Relaxed surfaces of Ti3NC (P3112)

Miller indices refer to the conventional cell with roughly a = 5.2 Å, c = 14.7 Å. A slab's termination, or an adsorbate's site, needn't be the most stable one. Unless it was free, the lattice is the bulk crystal's, which may come from another functional.

A (2-1-14) slab (30 C, 30 N and 90 Ti atoms), relaxed in r2SCAN:
150
Lattice="9.073 0 0 0 18.0639 0 0 0 23.3967" pbc="T T F"
C 4.034 7.941 7.318
C 7.065 7.985 7.341
C 0.972 14.001 7.325
N 1.025 1.927 7.392
C 4.045 1.964 7.377
C 7.087 1.958 7.359
N 1.022 4.94 7.354
N 1.009 7.984 7.404
N 4 10.965 7.353
C 4.008 13.974 7.373
N 7.04 14.005 7.365
N 4.048 16.981 7.363
Ti 5.481 0.45 7.539
Ti 2.614 0.484 7.535
Ti 8.601 0.588 7.513
Ti 5.573 3.337 7.543
Ti 2.436 6.51 7.536
Ti 8.669 6.48 7.522
Ti 5.558 6.599 7.518
Ti 2.622 9.405 7.528
Ti 5.431 9.444 7.526
Ti 2.561 12.519 7.543
Ti 5.454 12.522 7.527
Ti 8.526 12.603 7.476
Ti 2.602 15.457 7.543
Ti 2.415 3.385 7.58
Ti 8.705 3.405 7.591
Ti 8.576 9.346 7.55
Ti 5.435 15.425 7.555
Ti 8.538 15.39 7.557
Ti 6.999 1.898 9.536
Ti 7.12 7.919 9.515
Ti 0.946 7.958 9.549
Ti 3.991 11.026 9.534
Ti 0.937 13.937 9.512
Ti 7.094 13.954 9.518
C 2.544 0.416 9.58
N 5.558 0.424 9.596
C 8.575 0.442 9.569
Ti 1.035 1.844 9.6
Ti 4.118 1.918 9.565
N 5.565 3.439 9.575
Ti 1.02 5.043 9.576
Ti 4.119 4.968 9.588
Ti 7 4.997 9.617
C 8.576 6.445 9.592
C 2.526 6.458 9.575
N 5.557 6.473 9.563
Ti 4.043 7.886 9.584
N 8.551 9.466 9.565
Ti 0.932 11.013 9.618
Ti 7.094 11.004 9.625
N 2.495 12.467 9.568
C 5.526 12.458 9.565
C 8.545 12.474 9.575
Ti 4.004 13.906 9.607
N 8.566 15.481 9.573
Ti 0.954 16.989 9.604
Ti 7.118 17.03 9.62
Ti 4.062 17.08 9.563
Ti 2.466 0.366 11.638
Ti 2.586 6.401 11.627
Ti 5.493 6.455 11.63
Ti 2.555 12.427 11.614
Ti 5.474 12.412 11.623
Ti 5.559 0.297 11.722
Ti 8.652 0.406 11.655
N 1.035 1.916 11.698
Ti 8.652 3.426 11.742
Ti 5.559 3.534 11.674
N 1.023 4.93 11.697
C 4.041 4.938 11.702
C 7.068 4.933 11.697
Ti 8.588 6.329 11.734
N 4.021 7.946 11.694
Ti 8.537 9.517 11.652
C 0.995 10.948 11.698
C 4.007 10.948 11.698
N 7.033 10.948 11.698
Ti 8.537 12.379 11.745
N 4.021 13.949 11.702
Ti 8.588 15.566 11.663
N 1.023 16.965 11.7
C 4.041 16.957 11.695
C 7.068 16.962 11.699
Ti 2.466 3.465 11.759
Ti 2.555 9.469 11.783
Ti 5.474 9.484 11.773
Ti 5.493 15.44 11.767
Ti 2.586 15.494 11.77
N 5.565 0.393 13.822
Ti 4.118 1.913 13.831
Ti 1.035 1.987 13.796
C 2.544 3.416 13.817
N 5.558 3.408 13.801
C 8.575 3.39 13.828
Ti 4.062 4.816 13.833
Ti 0.954 4.907 13.793
Ti 7.118 4.866 13.776
N 8.566 6.414 13.824
Ti 4.004 7.989 13.79
N 2.495 9.428 13.828
C 5.526 9.437 13.831
C 8.545 9.421 13.822
Ti 0.932 10.882 13.778
Ti 7.094 10.892 13.772
N 8.551 12.429 13.831
Ti 0.946 13.937 13.847
Ti 4.043 14.009 13.812
C 2.526 15.437 13.822
N 5.557 15.422 13.834
C 8.576 15.45 13.805
Ti 1.02 16.852 13.821
Ti 4.119 16.928 13.808
Ti 7 16.898 13.78
Ti 6.999 1.933 13.86
Ti 7.094 7.941 13.879
Ti 0.937 7.959 13.885
Ti 3.991 10.869 13.862
Ti 7.12 13.977 13.882
Ti 2.415 0.447 15.817
Ti 8.705 0.426 15.806
Ti 5.435 6.47 15.842
Ti 8.538 6.506 15.84
Ti 8.576 12.549 15.846
Ti 5.573 0.494 15.854
Ti 8.601 3.244 15.884
Ti 2.614 3.347 15.861
Ti 5.481 3.382 15.858
Ti 2.602 6.439 15.853
Ti 8.526 9.293 15.92
Ti 2.561 9.377 15.854
Ti 5.454 9.373 15.87
Ti 2.622 12.491 15.869
Ti 5.431 12.452 15.871
Ti 5.558 15.296 15.878
Ti 2.436 15.385 15.86
Ti 8.669 15.415 15.875
N 1.025 1.904 16.005
C 4.045 1.867 16.02
C 7.087 1.874 16.038
N 4.048 4.915 16.033
C 4.008 7.921 16.023
N 7.04 7.89 16.032
N 4 10.93 16.044
N 1.009 13.911 15.993
N 1.022 16.956 16.043
C 0.972 7.894 16.072
C 7.065 13.91 16.056
C 4.034 13.954 16.079

A (0001) slab (12 C, 12 N and 36 Ti atoms), relaxed in r2SCAN with the first 22 atoms held:
60
Lattice="5.2383 0 0 0 9.073 0 0 0 29.4155" pbc="T T F"
N 3.507 4.024 12.255
N 0.888 8.56 12.255
Ti 0.064 0.95 13.507
Ti 5.175 4.052 13.547
Ti 2.683 5.487 13.507
Ti 2.556 8.588 13.547
Ti 2.667 2.586 13.554
Ti 0.048 7.122 13.554
N 1.762 1.017 14.708
C 4.383 2.531 14.708
C 1.755 4.037 14.708
N 4.381 5.554 14.708
C 1.764 7.067 14.708
C 4.374 8.574 14.708
Ti 3.573 1.017 15.861
Ti 0.858 2.456 15.868
Ti 3.474 4.117 15.909
Ti 0.953 5.553 15.861
Ti 3.477 6.993 15.868
Ti 0.855 8.653 15.909
N 0 1.025 17.16
N 2.619 5.562 17.16
N 4.347 8.556 7.548
Ti 3.538 0.906 8.589
Ti 3.483 3.991 8.636
Ti 3.544 7.141 8.598
Ti 0.744 8.548 8.552
Ti 0.919 2.504 8.705
Ti 0.88 5.548 8.699
C 0.001 0.995 9.797
N 2.618 2.512 9.786
C 0.007 4.016 9.769
C 2.616 5.524 9.755
N 5.237 7.05 9.801
C 2.629 8.553 9.785
Ti 1.732 0.93 10.965
Ti 4.312 2.565 10.972
Ti 1.82 4.017 10.991
Ti 4.327 5.478 10.962
Ti 1.715 7.109 10.969
Ti 4.452 8.545 11.019
Ti 4.368 2.461 18.444
Ti 1.759 4.118 18.397
Ti 1.777 6.999 18.448
Ti 4.392 8.644 18.419
Ti 1.678 1.021 18.45
Ti 4.281 5.557 18.456
N 3.483 1.016 19.625
C 0.858 2.536 19.617
C 3.471 4.04 19.632
N 0.869 5.552 19.614
C 3.485 7.075 19.654
C 0.865 8.581 19.651
Ti 5.225 7.066 20.722
Ti 2.636 8.606 20.722
Ti 5.177 1.013 20.772
Ti 2.561 2.623 20.824
Ti 0.104 4.054 20.798
Ti 2.554 5.448 20.868
N 1.716 4.027 21.864

A (2-1-13) slab (30 C, 30 N and 90 Ti atoms), relaxed in r2SCAN with the first 56 atoms held:
150
Lattice="9.073 0 0 4.5365 16.6819 0 0 0 26.1458" pbc="T T F"
Ti 8.653 10.161 10.917
Ti 11.529 10.198 10.933
N 10.098 8.654 11.081
Ti 2.456 7.11 11.23
Ti 8.653 7.147 11.246
Ti 5.553 7.059 11.311
C 4.037 5.664 11.474
C 7.067 5.66 11.482
N 10.09 5.66 11.481
Ti 8.588 4.263 11.635
Ti 2.586 4.217 11.735
Ti 5.487 4.167 11.728
N 4.024 2.675 11.865
Ti 5.471 1.14 11.981
Ti 2.565 1.154 11.971
Ti 8.542 1.128 12.104
C 5.535 16.378 12.237
C 8.548 16.378 12.237
N 11.575 16.378 12.237
Ti 13.079 14.946 12.369
Ti 7.102 14.92 12.502
Ti 10.007 14.934 12.492
N 8.56 13.399 12.609
Ti 7.122 11.857 12.738
Ti 10.023 11.907 12.746
Ti 4.052 11.812 12.839
N 5.554 10.414 12.993
C 8.574 10.41 12.999
C 11.604 10.415 12.991
Ti 4.117 8.927 13.227
Ti 6.993 8.964 13.243
Ti 10.09 9.015 13.163
N 5.562 7.42 13.392
Ti 6.993 5.876 13.54
Ti 10.09 5.825 13.621
Ti 4.117 5.913 13.557
C 2.531 4.426 13.793
N 5.554 4.427 13.791
C 8.574 4.43 13.784
Ti 4.052 3.029 13.945
Ti 0.95 2.934 14.038
Ti 7.122 2.983 14.046
N 8.56 1.441 14.175
Ti 5.471 16.589 14.291
Ti 11.638 16.602 14.281
Ti 8.542 16.576 14.415
N 7.038 15.144 14.547
C 10.071 15.144 14.547
C 13.085 15.144 14.547
Ti 8.542 13.713 14.679
Ti 5.471 13.7 14.803
Ti 11.638 13.687 14.813
N 4.024 12.165 14.919
Ti 11.659 10.624 15.048
Ti 8.588 10.578 15.149
Ti 5.487 10.673 15.056
C 0.983 2.092 7.513
C 4.012 2.082 7.545
Ti 2.509 3.449 7.526
N 7.039 2.092 7.563
Ti 5.544 3.406 7.576
Ti 8.546 3.51 7.626
Ti 2.561 0.642 7.941
Ti 5.457 0.635 7.919
Ti 8.527 0.737 7.866
N 8.54 15.795 7.938
C 8.572 12.817 8.277
C 11.601 12.872 8.292
Ti 4.038 14.257 8.332
Ti 7.158 14.292 8.306
Ti 9.971 14.329 8.298
N 5.545 12.884 8.354
Ti 10.097 11.517 8.648
N 5.552 9.873 8.687
Ti 4.129 11.414 8.658
Ti 6.972 11.438 8.674
C 2.552 6.94 9.074
N 5.553 6.929 9.141
C 8.571 6.951 9.071
Ti 10.105 8.328 9.076
Ti 4.158 8.394 9.12
Ti 6.952 8.379 9.116
Ti 4.07 5.582 9.334
Ti 7.108 5.522 9.377
Ti 10.029 5.475 9.367
N 8.572 3.919 9.561
Ti 0.957 2.366 9.696
Ti 7.081 2.386 9.708
Ti 4.007 2.362 9.768
N 2.502 0.908 9.948
C 5.522 0.896 9.945
C 8.55 0.927 9.956
Ti 8.527 16.166 10.093
Ti 5.471 16.163 10.179
Ti 11.634 16.157 10.189
N 4.016 14.627 10.315
Ti 5.483 13.134 10.484
Ti 8.581 13.058 10.531
Ti 11.654 13.089 10.457
C 4.035 11.638 10.711
C 7.064 11.647 10.699
N 10.091 11.655 10.692
Ti 5.553 10.252 10.881
C 4.036 9.167 15.299
C 7.073 9.191 15.294
N 10.093 9.184 15.283
Ti 2.459 7.729 15.525
Ti 8.649 7.705 15.501
Ti 5.565 7.775 15.459
N 10.101 6.202 15.683
Ti 2.464 4.653 15.843
Ti 5.546 4.618 15.888
Ti 8.651 4.701 15.865
N 1.015 3.206 16.085
C 4.035 3.219 16.063
C 7.061 3.225 16.083
Ti 8.571 1.826 16.247
Ti 5.492 1.724 16.311
Ti 2.575 1.759 16.336
N 4.017 0.21 16.495
Ti 7.086 15.308 16.608
Ti 10.024 15.31 16.618
Ti 4.012 12.436 16.906
Ti 9.975 12.447 16.944
C 5.536 13.822 16.947
N 11.568 13.808 16.911
C 8.553 13.904 16.932
Ti 13.062 15.217 16.854
Ti 7.142 12.42 16.957
Ti 7.144 9.385 17.333
Ti 10.017 9.412 17.324
N 8.585 10.939 17.315
Ti 4.057 9.296 17.358
Ti 4.158 6.509 17.65
Ti 6.95 6.527 17.656
Ti 10.105 6.559 17.687
C 8.577 7.941 17.677
C 2.545 7.956 17.692
N 5.556 7.991 17.658
Ti 1.036 3.422 18.115
Ti 4.113 3.511 18.107
Ti 6.964 3.507 18.098
N 5.547 5.036 18.08
Ti 4.043 0.685 18.445
N 5.514 2.057 18.431
Ti 7.145 0.699 18.543
C 2.546 2.044 18.488
C 8.57 2.169 18.536
Ti 0.882 0.632 18.575
N 13.045 16.089 18.59

A (2-1-12) slab (30 C, 30 N and 90 Ti atoms), relaxed in r2SCAN with the first 56 atoms held:
150
Lattice="9.073 0 0 0 15.62 0 0 0 27.1406" pbc="T T F"
Ti 0.934 1.066 11.443
Ti 7.102 1.078 11.431
Ti 5.553 9.029 11.447
Ti 2.456 8.99 11.534
Ti 8.653 8.952 11.524
Ti 4.006 1.072 11.567
N 1.025 7.486 11.91
N 2.502 15.296 11.91
C 5.535 15.296 11.91
C 8.548 15.296 11.91
Ti 2.456 5.981 12.285
Ti 8.653 6.019 12.296
Ti 4.006 13.899 12.252
Ti 5.553 5.942 12.372
Ti 0.934 13.905 12.376
Ti 7.102 13.893 12.388
N 1.017 4.584 12.747
C 4.037 4.587 12.74
C 7.067 4.583 12.749
N 8.56 12.404 12.718
Ti 8.588 3.224 13.106
Ti 0.95 10.949 13.074
Ti 7.122 10.899 13.074
Ti 5.487 3.144 13.213
Ti 2.586 3.194 13.213
Ti 4.052 10.868 13.181
C 2.531 9.509 13.538
N 5.554 9.509 13.54
C 8.574 9.506 13.547
N 4.024 1.688 13.569
Ti 2.565 0.199 13.899
Ti 5.471 0.188 13.911
Ti 1.017 8.151 13.915
Ti 8.542 0.194 14.035
Ti 4.117 8.073 13.991
Ti 6.993 8.112 14.002
N 5.562 6.607 14.377
C 0.998 14.417 14.377
C 4.012 14.417 14.377
N 7.038 14.417 14.377
Ti 8.542 13.021 14.72
Ti 1.017 5.064 14.84
Ti 4.117 5.141 14.763
Ti 6.993 5.102 14.752
Ti 5.471 13.027 14.844
Ti 2.565 13.015 14.856
C 2.531 3.705 15.217
N 5.554 3.706 15.215
C 8.574 3.708 15.208
N 4.024 11.526 15.186
Ti 2.586 10.02 15.542
Ti 5.487 10.071 15.542
Ti 4.052 2.346 15.574
Ti 8.588 9.99 15.648
Ti 0.95 2.265 15.68
Ti 7.122 2.316 15.68
Ti 2.48 7.602 7.59
Ti 5.569 7.647 7.562
Ti 8.627 7.677 7.64
C 7.086 6.29 7.743
N 1.018 6.264 7.771
C 4.04 6.288 7.753
N 8.517 13.826 8.018
Ti 0.888 12.619 8.217
Ti 2.596 4.9 8.331
Ti 8.602 5.001 8.282
Ti 7.154 12.56 8.263
Ti 5.494 4.895 8.351
Ti 4.053 12.616 8.386
C 8.58 11.109 8.49
C 2.556 11.273 8.537
N 4.053 3.408 8.57
N 5.516 11.269 8.588
Ti 1.068 9.895 9.024
Ti 4.107 9.856 9.024
Ti 2.609 2.011 9.137
Ti 5.44 1.986 9.147
Ti 6.965 9.86 9.058
Ti 8.552 2.014 9.184
C 1.001 0.637 9.346
C 4.018 0.547 9.368
N 7.033 0.657 9.379
N 5.542 8.344 9.454
Ti 8.528 14.894 9.639
Ti 1.031 6.833 9.913
Ti 4.095 6.886 9.86
Ti 7.01 6.868 9.853
Ti 2.545 14.835 9.903
Ti 5.493 14.835 9.892
C 2.537 5.44 10.304
N 5.555 5.465 10.316
C 8.574 5.467 10.295
N 4.018 13.297 10.255
Ti 2.582 11.775 10.628
Ti 0.957 4.034 10.743
Ti 4.061 4.103 10.674
Ti 7.114 4.08 10.745
Ti 8.58 11.728 10.722
Ti 5.489 11.825 10.656
N 8.567 2.575 11.114
N 1.018 10.382 11.061
C 4.031 10.37 11.08
C 7.067 10.371 11.067
N 8.554 0.803 16.021
N 1.019 8.647 16.006
C 4.031 8.636 16.024
C 7.072 8.65 16.012
Ti 2.447 7.238 16.442
Ti 8.651 7.202 16.428
Ti 5.563 7.292 16.353
Ti 0.938 14.924 16.379
Ti 7.097 14.927 16.368
Ti 3.991 14.925 16.467
N 1.016 5.721 16.849
N 2.501 13.545 16.822
C 8.551 13.533 16.816
C 5.523 13.557 16.822
Ti 2.443 4.161 17.236
Ti 4.007 12.134 17.214
Ti 8.666 4.186 17.26
Ti 7.08 12.132 17.278
Ti 0.957 12.154 17.288
Ti 5.573 4.101 17.446
N 8.578 10.653 17.639
N 1.013 2.772 17.74
C 7.082 2.742 17.762
C 4.022 2.802 17.75
Ti 8.588 1.41 17.944
Ti 5.436 1.332 17.973
Ti 2.612 1.394 17.979
Ti 7.12 9.143 18.038
Ti 0.97 9.18 18.045
Ti 4.044 9.088 18.092
C 2.524 7.756 18.54
N 5.548 7.828 18.487
C 8.605 7.764 18.553
N 4 15.589 18.554
Ti 1.028 6.408 18.747
Ti 4.171 6.357 18.736
Ti 6.937 6.403 18.761
Ti 2.56 14.095 18.77
Ti 5.457 14.101 18.793
Ti 8.526 14.025 18.858
N 5.573 5.171 19.111
C 0.981 12.737 19.41
C 4.012 12.732 19.376
N 7.039 12.728 19.359
Ti 8.548 11.326 19.509
Ti 5.543 11.415 19.537
Ti 2.508 11.393 19.618

A (2-1-12) slab (30 C, 30 N and 90 Ti atoms), relaxed in r2SCAN:
150
Lattice="9.073 0 0 0 15.62 0 0 0 27.176" pbc="T T F"
Ti 2.537 11.605 7.585
Ti 5.51 11.676 7.56
Ti 8.565 11.687 7.628
C 4.036 10.267 7.747
N 1.01 10.331 7.835
C 7.063 10.313 7.759
N 8.594 2.25 8.058
Ti 7.159 1.032 8.248
Ti 0.912 1.016 8.301
Ti 4.002 1.056 8.408
Ti 2.455 8.947 8.394
Ti 5.551 9.026 8.361
Ti 8.657 8.954 8.377
C 5.489 15.28 8.542
N 1.016 7.465 8.616
C 8.562 15.193 8.554
N 2.542 15.312 8.62
Ti 3.979 13.937 8.992
Ti 0.98 13.893 9.085
Ti 7.075 13.889 9.094
Ti 5.549 6.038 9.217
Ti 2.417 6.065 9.229
Ti 8.688 6.108 9.248
N 1.023 4.668 9.448
C 4.031 4.656 9.381
C 7.06 4.696 9.397
N 8.558 12.393 9.484
Ti 8.587 3.351 9.684
Ti 2.573 3.284 9.891
Ti 5.487 3.251 9.887
Ti 0.966 10.944 9.896
Ti 4.039 10.896 9.937
Ti 7.102 10.897 9.873
N 4.036 1.718 10.267
N 5.55 9.525 10.349
C 2.528 9.51 10.358
C 8.573 9.514 10.371
Ti 5.493 0.189 10.645
Ti 2.562 0.209 10.669
Ti 1.014 8.168 10.75
Ti 8.55 0.166 10.772
Ti 4.112 8.098 10.777
Ti 6.998 8.131 10.803
C 1.004 14.405 11.104
C 4.022 14.412 11.102
N 7.041 14.401 11.096
N 5.561 6.629 11.17
Ti 8.546 13.019 11.45
Ti 6.995 5.122 11.498
Ti 4.113 5.168 11.54
Ti 1.011 5.096 11.58
Ti 2.568 13.025 11.604
Ti 5.48 13.035 11.586
C 2.529 3.718 11.915
N 5.558 3.714 11.916
C 8.566 3.711 11.876
N 4.026 11.538 11.949
Ti 4.052 2.366 12.243
Ti 2.589 10.029 12.338
Ti 5.486 10.081 12.326
Ti 0.949 2.286 12.355
Ti 7.118 2.326 12.35
Ti 8.58 9.994 12.451
N 8.565 0.818 12.731
N 1.014 8.639 12.812
C 4.037 8.645 12.815
C 7.064 8.638 12.817
Ti 0.936 14.925 13.113
Ti 7.106 14.94 13.094
Ti 8.644 7.202 13.249
Ti 5.552 7.28 13.165
Ti 4.015 14.928 13.222
Ti 2.457 7.24 13.255
N 1.02 5.729 13.588
N 2.508 13.539 13.588
C 5.542 13.539 13.588
C 8.552 13.539 13.588
Ti 2.457 4.218 13.921
Ti 8.644 4.256 13.927
Ti 5.552 4.178 14.011
Ti 4.015 12.15 13.954
Ti 7.106 12.138 14.082
Ti 0.936 12.153 14.063
N 1.014 2.818 14.364
C 4.037 2.813 14.361
C 7.064 2.819 14.359
N 8.565 10.639 14.445
Ti 8.58 1.463 14.725
Ti 2.589 1.429 14.838
Ti 5.486 1.377 14.85
Ti 7.118 9.132 14.826
Ti 0.949 9.172 14.821
Ti 4.052 9.092 14.933
N 4.026 15.54 15.227
C 2.529 7.74 15.261
N 5.558 7.744 15.26
C 8.566 7.747 15.3
Ti 4.113 6.29 15.636
Ti 1.011 6.362 15.596
Ti 5.48 14.042 15.59
Ti 2.568 14.053 15.572
Ti 6.995 6.336 15.677
Ti 8.546 14.058 15.726
N 5.561 4.828 16.006
C 1.004 12.673 16.072
C 4.022 12.666 16.074
N 7.041 12.677 16.08
Ti 1.014 3.29 16.426
Ti 6.998 3.326 16.373
Ti 4.112 3.36 16.399
Ti 8.55 11.292 16.404
Ti 2.562 11.249 16.507
Ti 5.493 11.269 16.531
C 2.528 1.948 16.818
N 5.55 1.933 16.827
C 8.573 1.943 16.805
N 4.036 9.74 16.909
Ti 4.039 0.561 17.239
Ti 0.966 0.514 17.28
Ti 7.102 0.561 17.303
Ti 2.573 8.174 17.285
Ti 5.487 8.207 17.289
Ti 8.587 8.107 17.492
N 1.023 6.79 17.728
N 8.558 14.685 17.692
C 4.031 6.802 17.795
C 7.06 6.761 17.779
Ti 8.688 5.349 17.927
Ti 2.417 5.393 17.947
Ti 5.549 5.42 17.959
Ti 0.98 13.185 18.091
Ti 7.075 13.189 18.082
Ti 3.979 13.14 18.184
N 1.016 3.993 18.56
N 2.542 11.766 18.556
C 5.489 11.798 18.634
C 8.562 11.885 18.622
Ti 5.551 2.432 18.814
Ti 2.455 2.51 18.781
Ti 8.657 2.504 18.799
Ti 4.002 10.402 18.768
Ti 0.912 10.442 18.875
Ti 7.159 10.426 18.928
N 8.594 9.207 19.118
N 1.01 1.127 19.341
C 7.063 1.144 19.417
C 4.036 1.19 19.429
Ti 8.565 15.391 19.548
Ti 5.51 15.402 19.616
Ti 2.537 15.473 19.591

A (2-1-11) slab (24 C, 24 N and 72 Ti atoms), relaxed in r2SCAN with the first 48 atoms held:
120
Lattice="9.073 0 0 4.5365 14.9468 0 0 0 24.4521" pbc="T T F"
Ti 2.565 2.801 10.529
Ti 5.471 2.791 10.543
Ti 5.487 12.808 10.52
Ti 11.659 12.758 10.528
Ti 4.117 7.817 10.566
Ti 6.993 7.777 10.562
Ti 8.588 12.746 10.638
Ti 8.542 2.818 10.664
Ti 10.09 7.754 10.654
C 0.998 1.497 11.232
C 4.012 1.497 11.232
N 7.038 1.497 11.232
N 5.554 6.476 11.248
C 8.574 6.477 11.241
C 4.037 11.463 11.224
C 7.067 11.464 11.215
N 10.09 11.464 11.217
C 2.531 6.476 11.25
Ti 8.542 0.176 11.801
Ti 4.052 5.194 11.827
Ti 5.553 10.187 11.811
Ti 2.565 0.193 11.936
Ti 5.471 0.202 11.922
Ti 10.023 5.132 11.945
Ti 7.122 5.182 11.937
Ti 8.653 10.123 11.899
Ti 11.529 10.163 11.903
N 8.56 3.756 12.536
N 10.098 8.741 12.522
N 8.56 13.725 12.507
Ti 0.934 2.332 13.121
Ti 7.102 2.342 13.108
Ti 2.456 7.318 13.14
Ti 8.653 7.358 13.144
Ti 7.122 12.299 13.107
Ti 10.023 12.349 13.099
Ti 4.006 2.359 13.243
Ti 5.553 7.295 13.233
Ti 4.052 12.287 13.217
N 2.502 1.038 13.811
C 5.535 1.038 13.811
C 8.548 1.038 13.811
C 4.037 6.019 13.819
C 7.067 6.017 13.829
N 10.09 6.017 13.827
N 5.554 11.005 13.795
C 8.574 11.004 13.803
C 11.604 11.005 13.793
N 8.597 4.413 7.627
N 10.144 9.395 7.622
N 8.495 14.383 7.596
Ti 7.162 3.235 8.024
Ti 7.146 13.152 8.031
Ti 9.96 13.258 8.011
Ti 9.981 3.225 8.084
Ti 11.479 8.174 8.087
Ti 4.01 3.327 8.186
Ti 5.56 8.222 8.161
Ti 8.691 8.311 8.162
Ti 4.054 13.242 8.18
C 8.56 1.847 8.576
N 2.536 2.008 8.599
C 5.509 2 8.561
C 4.072 6.887 8.557
C 7.051 6.967 8.598
C 8.555 11.849 8.575
N 5.509 11.919 8.583
C 11.633 11.979 8.561
N 10.1 6.899 8.654
Ti 3.993 0.695 9.082
Ti 8.577 5.68 9.121
Ti 10.132 10.666 9.116
Ti 0.97 0.666 9.342
Ti 4.109 10.621 9.291
Ti 6.965 10.638 9.327
Ti 7.072 0.672 9.351
Ti 5.509 5.62 9.354
Ti 2.584 5.652 9.364
N 5.544 9.197 9.937
N 13.093 14.194 9.936
N 4.039 4.225 9.964
Ti 8.584 4.71 14.429
Ti 4.103 9.65 14.441
Ti 7 9.69 14.444
Ti 10.097 9.706 14.382
Ti 8.543 14.642 14.408
Ti 2.574 4.714 14.482
Ti 5.495 4.653 14.47
Ti 5.491 14.683 14.475
Ti 11.625 14.653 14.459
N 4.016 3.278 15.086
N 5.55 8.272 15.076
N 4.037 13.245 15.061
Ti 2.545 1.856 15.7
Ti 5.499 1.86 15.717
Ti 6.988 6.843 15.724
Ti 5.506 11.843 15.703
Ti 11.632 11.816 15.716
Ti 8.507 1.831 15.827
Ti 4.116 6.845 15.759
Ti 10.109 6.799 15.767
Ti 8.617 11.766 15.78
N 7.04 0.548 16.427
N 5.546 5.532 16.436
N 10.092 10.522 16.404
C 0.979 0.594 16.499
C 4.016 0.608 16.486
C 2.533 5.549 16.494
C 8.579 5.62 16.509
C 4.034 10.543 16.46
C 7.091 10.541 16.451
Ti 4.04 4.232 16.83
Ti 5.565 9.233 16.846
Ti 8.619 9.189 16.777
Ti 11.557 9.246 16.802
Ti 13.086 14.172 16.811
Ti 7.083 4.322 16.872
Ti 10.041 4.256 16.909
Ti 7.049 14.256 16.908
Ti 10.08 14.277 16.855

A (10-11) slab (18 C, 18 N and 54 Ti atoms), relaxed in r2SCAN with the first 42 atoms held:
90
Lattice="5.2383 0 0 2.6191 15.3989 0 0 0 29.1495" pbc="T T F"
N 2.619 5.095 11.712
C 1.755 10.235 11.689
N 6.095 15.369 11.685
Ti 4.317 6.223 11.993
Ti 3.474 11.406 11.967
Ti 5.174 1.098 12.103
Ti 2.667 8.705 12.737
Ti 7.002 13.799 12.705
Ti 3.525 3.531 12.87
C 5.238 4.652 13.148
C 4.383 9.791 13.129
C 3.484 14.923 13.134
Ti 2.682 0.637 13.463
Ti 1.713 5.736 13.549
Ti 6.097 10.879 13.542
N 4.351 1.864 13.87
Ti 0.791 3.054 14.256
Ti 5.303 8.178 14.285
Ti 4.38 13.348 14.303
C 2.619 4.204 14.604
N 1.762 9.346 14.575
C 6.093 14.479 14.574
Ti 5.191 0.198 14.862
Ti 3.573 10.448 14.916
Ti 4.447 5.349 14.964
N 6.126 6.551 15.315
N 5.238 11.692 15.29
Ti 3.54 2.668 15.644
Ti 2.556 7.794 15.669
Ti 6.904 12.931 15.681
N 5.238 3.759 16.047
C 4.374 8.899 16.024
N 3.476 14.033 16.02
Ti 1.698 4.887 16.328
Ti 6.094 10.07 16.302
Ti 5.174 15.161 16.438
Ti 4.383 12.462 17.04
Ti 5.286 7.369 17.072
Ti 0.906 2.195 17.205
C 2.619 3.316 17.484
C 1.764 8.455 17.464
C 6.103 13.586 17.47
N 1.164 1.275 7.494
Ti 2.643 2.357 7.881
Ti 4.403 15.171 8.451
Ti 0.989 4.788 8.606
C 3.494 0.821 8.786
C 2.628 5.967 8.847
Ti 5.334 1.937 9.044
Ti 4.27 7.081 9.299
Ti 3.447 12.253 9.353
N 1.777 3.193 9.511
Ti 3.465 4.391 9.921
Ti 2.663 9.539 10.005
Ti 6.987 14.701 9.961
C 0.851 0.417 10.223
C 5.251 5.555 10.206
N 4.361 10.723 10.201
Ti 2.567 1.551 10.59
Ti 1.798 6.678 10.622
Ti 6.159 11.773 10.581
N 3.482 7.898 10.946
N 2.594 13.018 10.951
Ti 0.937 4 11.309
Ti 5.171 9.156 11.292
Ti 4.287 14.266 11.348
Ti 3.488 9.546 17.847
Ti 2.677 14.676 17.837
Ti 4.331 4.403 17.886
N 1.747 0.504 18.247
Ti 3.445 1.722 18.582
Ti 2.704 6.832 18.558
Ti 7.056 11.953 18.573
N 4.39 8.012 18.916
C 5.228 2.855 19.008
C 3.481 13.15 18.996
Ti 5.232 14.256 19.13
Ti 6.218 9.157 19.249
Ti 1.781 4.025 19.283
N 3.481 5.233 19.69
N 2.641 10.396 19.674
Ti 4.245 11.503 19.819
Ti 1.022 1.365 19.907
Ti 5.156 6.509 20.093
N 2.612 2.466 20.278
C 1.79 7.599 20.319
Ti 4.182 3.582 20.594
Ti 3.472 8.702 20.604
Ti 2.613 6.106 21.33
C 4.17 7.142 21.694
